Relaxed structures from a DFT study of SiH2Br2 adsorbed on bare Cu(111)

They can include metastable forms and reference structures, such as a clean host or a free molecule. Learned potentials proposed many of the starting structures, and made any amorphous part.

A slab (2 Br, 64 Cu, 2 H and 1 Si atoms), relaxed in r2SCAN+rVV10 with the first 32 atoms held:
69
Lattice="10.07 0 0 -5.035 8.7209 0 0 0 27" pbc="T T F"
Cu 0 1.454 5
Cu 2.518 1.454 5
Cu 5.035 1.454 5
Cu 7.553 1.454 5
Cu -1.259 3.634 5
Cu 1.259 3.634 5
Cu 3.776 3.634 5
Cu 6.294 3.634 5
Cu -2.518 5.814 5
Cu 0 5.814 5
Cu 2.518 5.814 5
Cu 5.035 5.814 5
Cu -3.776 7.994 5
Cu -1.259 7.994 5
Cu 1.259 7.994 5
Cu 3.776 7.994 5
Cu 1.259 0.727 7.056
Cu 3.776 0.727 7.056
Cu 6.294 0.727 7.056
Cu 8.811 0.727 7.056
Cu 0 2.907 7.056
Cu 2.518 2.907 7.056
Cu 5.035 2.907 7.056
Cu 7.553 2.907 7.056
Cu -1.259 5.087 7.056
Cu 1.259 5.087 7.056
Cu 3.776 5.087 7.056
Cu 6.294 5.087 7.056
Cu -2.518 7.267 7.056
Cu 0 7.267 7.056
Cu 2.518 7.267 7.056
Cu 5.035 7.267 7.056
Cu 2.486 0.018 9.091
Cu 5.008 0.017 9.107
Cu 7.512 0.02 9.098
Cu 10.036 0.022 9.085
Cu 1.222 2.199 9.085
Cu 3.737 2.2 9.089
Cu 6.262 2.196 9.103
Cu 8.778 2.199 9.09
Cu -0.038 4.386 9.098
Cu 2.478 4.39 9.106
Cu 4.999 4.381 9.097
Cu 7.523 4.38 9.103
Cu -1.286 6.556 9.107
Cu 1.22 6.563 9.149
Cu 3.731 6.56 9.106
Cu 6.257 6.564 9.089
Cu -0.044 1.479 11.119
Cu 2.469 1.478 11.121
Cu 4.973 1.515 11.117
Cu 7.513 1.5 11.121
Cu -1.319 3.645 11.121
Cu 1.216 3.625 11.105
Cu 3.737 3.65 11.12
Cu 6.244 3.662 11.132
Cu -2.601 5.837 11.117
Cu 5.001 5.839 11.12
Cu -3.822 8.024 11.121
Cu -1.33 8.035 11.133
Cu 3.762 8.036 11.105
Cu -0.089 5.801 11.172
Cu 2.51 5.818 11.178
Cu 1.225 8.078 11.172
H -0.19 5.467 12.761
H 1.464 8.332 12.761
Si 0.646 6.894 13.04
Br 2.457 5.849 13.968
Br -0.705 7.675 14.631

A slab (2 Br, 64 Cu, 2 H and 1 Si atoms), relaxed in r2SCAN+rVV10 with the first 32 atoms held:
69
Lattice="10.07 0 0 -5.035 8.7209 0 0 0 27" pbc="T T F"
Cu 0 1.454 5
Cu 2.518 1.454 5
Cu 5.035 1.454 5
Cu 7.553 1.454 5
Cu -1.259 3.634 5
Cu 1.259 3.634 5
Cu 3.776 3.634 5
Cu 6.294 3.634 5
Cu -2.518 5.814 5
Cu 0 5.814 5
Cu 2.518 5.814 5
Cu 5.035 5.814 5
Cu -3.776 7.994 5
Cu -1.259 7.994 5
Cu 1.259 7.994 5
Cu 3.776 7.994 5
Cu 1.259 0.727 7.056
Cu 3.776 0.727 7.056
Cu 6.294 0.727 7.056
Cu 8.811 0.727 7.056
Cu 0 2.907 7.056
Cu 2.518 2.907 7.056
Cu 5.035 2.907 7.056
Cu 7.553 2.907 7.056
Cu -1.259 5.087 7.056
Cu 1.259 5.087 7.056
Cu 3.776 5.087 7.056
Cu 6.294 5.087 7.056
Cu -2.518 7.267 7.056
Cu 0 7.267 7.056
Cu 2.518 7.267 7.056
Cu 5.035 7.267 7.056
Cu 2.477 0.02 9.088
Cu 4.997 0.022 9.092
Cu 7.516 0.023 9.094
Cu 10.033 0.02 9.091
Cu 1.22 2.204 9.099
Cu 3.738 2.201 9.092
Cu 6.257 2.203 9.097
Cu 8.773 2.202 9.095
Cu -0.036 4.384 9.111
Cu 2.477 4.383 9.109
Cu 4.999 4.383 9.092
Cu 7.514 4.383 9.094
Cu -1.295 6.561 9.098
Cu 1.22 6.56 9.11
Cu 3.737 6.562 9.099
Cu 6.255 6.563 9.09
Cu -0.054 1.473 11.118
Cu 2.474 1.472 11.115
Cu 4.989 1.482 11.127
Cu 7.503 1.482 11.131
Cu -1.317 3.657 11.121
Cu 1.209 3.651 11.146
Cu 3.742 3.656 11.112
Cu 6.245 3.661 11.13
Cu -2.576 5.84 11.118
Cu -0.059 5.846 11.146
Cu 2.481 5.848 11.147
Cu 4.994 5.841 11.123
Cu -3.825 8.021 11.125
Cu -1.313 8.031 11.114
Cu 1.211 8.038 11.114
Cu 3.731 8.027 11.123
H 2.659 5.937 13.271
Br 1.579 3.241 14.148
Br -0.205 6.402 14.158
Si 1.778 5.437 14.372
H 2.285 5.718 15.729

A slab (2 Br, 64 Cu, 2 H and 1 Si atoms), relaxed in r2SCAN+rVV10 with the first 32 atoms held:
69
Lattice="10.07 0 0 -5.035 8.7209 0 0 0 27" pbc="T T F"
Cu 0 1.454 5
Cu 2.518 1.454 5
Cu 5.035 1.454 5
Cu 7.553 1.454 5
Cu -1.259 3.634 5
Cu 1.259 3.634 5
Cu 3.776 3.634 5
Cu 6.294 3.634 5
Cu -2.518 5.814 5
Cu 0 5.814 5
Cu 2.518 5.814 5
Cu 5.035 5.814 5
Cu -3.776 7.994 5
Cu -1.259 7.994 5
Cu 1.259 7.994 5
Cu 3.776 7.994 5
Cu 1.259 0.727 7.056
Cu 3.776 0.727 7.056
Cu 6.294 0.727 7.056
Cu 8.811 0.727 7.056
Cu 0 2.907 7.056
Cu 2.518 2.907 7.056
Cu 5.035 2.907 7.056
Cu 7.553 2.907 7.056
Cu -1.259 5.087 7.056
Cu 1.259 5.087 7.056
Cu 3.776 5.087 7.056
Cu 6.294 5.087 7.056
Cu -2.518 7.267 7.056
Cu 0 7.267 7.056
Cu 2.518 7.267 7.056
Cu 5.035 7.267 7.056
Cu 2.484 0.019 9.088
Cu 5.002 0.011 9.086
Cu 7.522 0.035 9.11
Cu 10.041 0.021 9.088
Cu 1.225 2.225 9.116
Cu 3.742 2.201 9.085
Cu 6.27 2.208 9.133
Cu 8.783 2.19 9.083
Cu -0.039 4.38 9.12
Cu 2.473 4.388 9.096
Cu 5.018 4.375 9.114
Cu 7.512 4.377 9.1
Cu -1.275 6.546 9.115
Cu 1.227 6.555 9.102
Cu 3.723 6.552 9.103
Cu 6.265 6.562 9.086
Cu -0.025 1.458 11.116
Cu 2.48 1.463 11.123
Cu 4.965 1.466 11.102
Cu -1.31 3.636 11.123
Cu 3.725 3.644 11.087
Cu -2.566 5.856 11.114
Cu 4.997 5.87 11.106
Cu -3.811 8.02 11.126
Cu -1.312 8.03 11.123
Cu 1.209 8.047 11.094
Cu 3.756 8.024 11.105
Cu 7.532 1.468 11.188
Cu 1.215 3.618 11.176
Cu 6.192 3.692 11.24
Cu -0.07 5.868 11.169
Cu 2.51 5.869 11.157
H 6.122 3.668 13.032
Si 7.603 3.148 13.058
Br 1.273 5.127 13.178
Br 7.26 1.021 13.925
H -1.876 3.854 14.221

A slab (2 Br, 64 Cu, 2 H and 1 Si atoms), relaxed in rev-vdW-DF2 with the first 32 atoms held:
69
Lattice="10.204 0 0 -5.102 8.8369 0 0 0 27.3591" pbc="T T F"
Cu 0 1.473 5.066
Cu 2.551 1.473 5.066
Cu 5.102 1.473 5.066
Cu 7.653 1.473 5.066
Cu -1.276 3.682 5.066
Cu 1.276 3.682 5.066
Cu 3.826 3.682 5.066
Cu 6.378 3.682 5.066
Cu -2.551 5.891 5.066
Cu 0 5.891 5.066
Cu 2.551 5.891 5.066
Cu 5.102 5.891 5.066
Cu -3.826 8.1 5.066
Cu -1.276 8.1 5.066
Cu 1.276 8.1 5.066
Cu 3.826 8.1 5.066
Cu 1.276 0.737 7.15
Cu 3.826 0.737 7.15
Cu 6.378 0.737 7.15
Cu 8.928 0.737 7.15
Cu 0 2.946 7.15
Cu 2.551 2.946 7.15
Cu 5.102 2.946 7.15
Cu 7.653 2.946 7.15
Cu -1.276 5.155 7.15
Cu 1.276 5.155 7.15
Cu 3.826 5.155 7.15
Cu 6.378 5.155 7.15
Cu -2.551 7.364 7.15
Cu 0 7.364 7.15
Cu 2.552 7.364 7.15
Cu 5.102 7.364 7.15
Cu 2.52 0.018 9.207
Cu 5.077 0.015 9.226
Cu 7.613 0.019 9.217
Cu 10.171 0.022 9.203
Cu 1.24 2.226 9.203
Cu 3.789 2.228 9.207
Cu 6.348 2.224 9.221
Cu 8.897 2.228 9.208
Cu -0.036 4.443 9.217
Cu 2.513 4.445 9.221
Cu 5.068 4.438 9.216
Cu 7.625 4.437 9.221
Cu -1.301 6.642 9.226
Cu 3.784 6.647 9.221
Cu 6.343 6.65 9.207
Cu 1.237 6.65 9.265
Cu -0.042 1.497 11.268
Cu 2.505 1.497 11.27
Cu 5.044 1.532 11.264
Cu 7.615 1.517 11.267
Cu -1.332 3.693 11.267
Cu 1.237 3.673 11.251
Cu 3.79 3.698 11.268
Cu 6.331 3.709 11.28
Cu -2.632 5.912 11.264
Cu -0.083 5.879 11.314
Cu 2.548 5.893 11.31
Cu 5.07 5.915 11.268
Cu -3.871 8.128 11.27
Cu -1.348 8.143 11.275
Cu 3.815 8.138 11.251
Cu 1.244 8.178 11.314
H -0.187 5.573 12.933
H 1.457 8.42 12.933
Si 0.65 6.989 13.224
Br 2.456 5.946 14.186
Br -0.75 7.797 14.787

A slab (2 Br, 64 Cu, 2 H and 1 Si atoms), relaxed in vdW-DF2 with the first 32 atoms held:
69
Lattice="10.6168 0 0 -5.3084 9.1944 0 0 0 28.4661" pbc="T T F"
Cu 0 1.533 5.271
Cu 2.655 1.533 5.271
Cu 5.308 1.533 5.271
Cu 7.963 1.533 5.271
Cu -1.327 3.831 5.271
Cu 1.327 3.831 5.271
Cu 3.981 3.831 5.271
Cu 6.636 3.831 5.271
Cu -2.655 6.13 5.271
Cu 0 6.13 5.271
Cu 2.655 6.13 5.271
Cu 5.308 6.13 5.271
Cu -3.981 8.428 5.271
Cu -1.327 8.428 5.271
Cu 1.327 8.428 5.271
Cu 3.981 8.428 5.271
Cu 1.327 0.766 7.439
Cu 3.981 0.766 7.439
Cu 6.636 0.766 7.439
Cu 9.289 0.766 7.439
Cu 0 3.065 7.439
Cu 2.655 3.065 7.439
Cu 5.308 3.065 7.439
Cu 7.963 3.065 7.439
Cu -1.327 5.363 7.439
Cu 1.327 5.363 7.439
Cu 3.981 5.363 7.439
Cu 6.636 5.363 7.439
Cu -2.655 7.662 7.439
Cu 0 7.662 7.439
Cu 2.655 7.662 7.439
Cu 5.308 7.662 7.439
Cu 2.63 0.014 9.587
Cu 5.284 0.014 9.584
Cu 7.94 0.015 9.586
Cu 10.595 0.014 9.587
Cu 1.304 2.311 9.588
Cu 3.958 2.31 9.586
Cu 6.612 2.312 9.588
Cu 9.266 2.312 9.589
Cu -0.024 4.609 9.586
Cu 2.631 4.612 9.592
Cu 5.286 4.61 9.587
Cu 7.939 4.611 9.589
Cu -1.352 6.91 9.584
Cu 1.306 6.908 9.591
Cu 3.957 6.908 9.592
Cu 6.614 6.91 9.586
Cu -0.024 1.546 11.745
Cu 2.631 1.545 11.743
Cu 5.285 1.546 11.743
Cu 7.939 1.547 11.744
Cu -1.352 3.845 11.744
Cu 1.301 3.841 11.736
Cu 3.962 3.838 11.734
Cu 6.613 3.844 11.745
Cu -2.677 6.143 11.743
Cu -0.03 6.143 11.733
Cu 5.292 6.142 11.734
Cu -4.004 8.442 11.743
Cu -1.352 8.443 11.737
Cu 1.3 8.447 11.733
Cu 3.96 8.446 11.736
Cu 2.632 6.143 11.752
H -0.092 6.3 14.813
H 1.134 8.422 14.813
Br 2.925 5.973 15.203
Si 0.969 7.102 15.447
Br 0.479 7.386 17.626

The free adsorbate (2 Br, 2 H and 1 Si atoms), relaxed in rev-vdW-DF2:
5
pbc="F F F"
Si -0.099 0.145 0.018
H -0.14 1.243 -0.977
H -0.984 0.395 1.181
Br 1.986 -0.056 0.754
Br -0.763 -1.727 -0.976

The free adsorbate (2 Br, 2 H and 1 Si atoms), relaxed in vdW-DF2:
5
pbc="F F F"
Si -0.103 0.15 0.019
H -0.147 1.242 -0.966
H -0.982 0.403 1.171
Br 2.013 -0.048 0.768
Br -0.781 -1.747 -0.991

A slab (2 Br, 64 Cu, 2 H and 1 Si atoms), relaxed in rev-vdW-DF2 with the first 32 atoms held:
69
Lattice="10.204 0 0 -5.102 8.8369 0 0 0 27.3591" pbc="T T F"
Cu 0 1.473 5.066
Cu 2.551 1.473 5.066
Cu 5.102 1.473 5.066
Cu 7.653 1.473 5.066
Cu -1.276 3.682 5.066
Cu 1.276 3.682 5.066
Cu 3.826 3.682 5.066
Cu 6.378 3.682 5.066
Cu -2.551 5.891 5.066
Cu 0 5.891 5.066
Cu 2.551 5.891 5.066
Cu 5.102 5.891 5.066
Cu -3.826 8.1 5.066
Cu -1.276 8.1 5.066
Cu 1.276 8.1 5.066
Cu 3.826 8.1 5.066
Cu 1.276 0.737 7.15
Cu 3.826 0.737 7.15
Cu 6.378 0.737 7.15
Cu 8.928 0.737 7.15
Cu 0 2.946 7.15
Cu 2.551 2.946 7.15
Cu 5.102 2.946 7.15
Cu 7.653 2.946 7.15
Cu -1.276 5.155 7.15
Cu 1.276 5.155 7.15
Cu 3.826 5.155 7.15
Cu 6.378 5.155 7.15
Cu -2.551 7.364 7.15
Cu 0 7.364 7.15
Cu 2.552 7.364 7.15
Cu 5.102 7.364 7.15
Cu 2.52 0.017 9.206
Cu 5.072 0.01 9.204
Cu 7.626 0.035 9.227
Cu 10.178 0.018 9.206
Cu 3.795 2.228 9.203
Cu 6.357 2.237 9.25
Cu 8.903 2.218 9.201
Cu 1.246 2.253 9.235
Cu -0.037 4.436 9.241
Cu 2.509 4.445 9.216
Cu 5.09 4.432 9.232
Cu 7.616 4.433 9.22
Cu -1.288 6.633 9.232
Cu 1.247 6.64 9.221
Cu 3.775 6.637 9.222
Cu 6.351 6.649 9.203
Cu 5.04 1.482 11.248
Cu 3.783 3.689 11.233
Cu 1.233 8.153 11.239
Cu -0.019 1.473 11.262
Cu 2.52 1.48 11.272
Cu 7.637 1.485 11.328
Cu -1.323 3.68 11.269
Cu 1.237 3.66 11.32
Cu -2.596 5.931 11.257
Cu -0.069 5.944 11.313
Cu 2.551 5.946 11.304
Cu 5.07 5.944 11.255
Cu -3.857 8.124 11.275
Cu -1.323 8.135 11.273
Cu 3.81 8.13 11.253
Cu 6.28 3.738 11.386
Si 7.717 3.17 13.228
H 6.241 3.701 13.234
Br 1.283 5.186 13.337
Br 7.394 1.05 14.137
H -1.839 3.899 14.36

A slab (2 Br, 64 Cu, 2 H and 1 Si atoms), relaxed in vdW-DF2 with the first 32 atoms held:
69
Lattice="10.6168 0 0 -5.3084 9.1944 0 0 0 28.4661" pbc="T T F"
Cu 0 1.533 5.271
Cu 2.655 1.533 5.271
Cu 5.308 1.533 5.271
Cu 7.963 1.533 5.271
Cu -1.327 3.831 5.271
Cu 1.327 3.831 5.271
Cu 3.981 3.831 5.271
Cu 6.636 3.831 5.271
Cu -2.655 6.13 5.271
Cu 0 6.13 5.271
Cu 2.655 6.13 5.271
Cu 5.308 6.13 5.271
Cu -3.981 8.428 5.271
Cu -1.327 8.428 5.271
Cu 1.327 8.428 5.271
Cu 3.981 8.428 5.271
Cu 1.327 0.766 7.439
Cu 3.981 0.766 7.439
Cu 6.636 0.766 7.439
Cu 9.289 0.766 7.439
Cu 0 3.065 7.439
Cu 2.655 3.065 7.439
Cu 5.308 3.065 7.439
Cu 7.963 3.065 7.439
Cu -1.327 5.363 7.439
Cu 1.327 5.363 7.439
Cu 3.981 5.363 7.439
Cu 6.636 5.363 7.439
Cu -2.655 7.662 7.439
Cu 0 7.662 7.439
Cu 2.655 7.662 7.439
Cu 5.308 7.662 7.439
Cu 2.632 0.009 9.566
Cu 5.289 0.008 9.569
Cu 7.945 0.026 9.599
Cu 10.603 0.007 9.564
Cu 1.307 2.335 9.606
Cu 3.967 2.309 9.569
Cu 6.627 2.329 9.637
Cu 9.257 2.298 9.599
Cu -0.007 4.613 9.606
Cu 2.627 4.614 9.613
Cu 5.311 4.6 9.586
Cu 7.928 4.606 9.585
Cu -1.326 6.891 9.606
Cu 1.311 6.892 9.606
Cu 3.939 6.89 9.605
Cu 6.617 6.904 9.568
Cu -0.013 1.512 11.714
Cu 2.642 1.518 11.729
Cu 5.26 1.519 11.71
Cu -1.367 3.827 11.666
Cu 3.99 3.807 11.682
Cu -2.692 6.168 11.717
Cu 5.304 6.163 11.722
Cu -3.998 8.443 11.735
Cu 3.986 8.443 11.714
Cu -1.365 8.453 11.734
Cu 1.296 8.467 11.687
Cu 7.955 1.509 11.813
Cu 1.303 3.756 11.783
Cu -0.087 6.18 11.779
Cu 2.7 6.181 11.78
Cu 6.604 3.879 11.864
Br 1.321 5.353 13.876
Si 6.736 3.833 14.193
Br 7.773 1.758 14.734
H 7.61 4.807 14.896
H 5.468 3.761 14.966
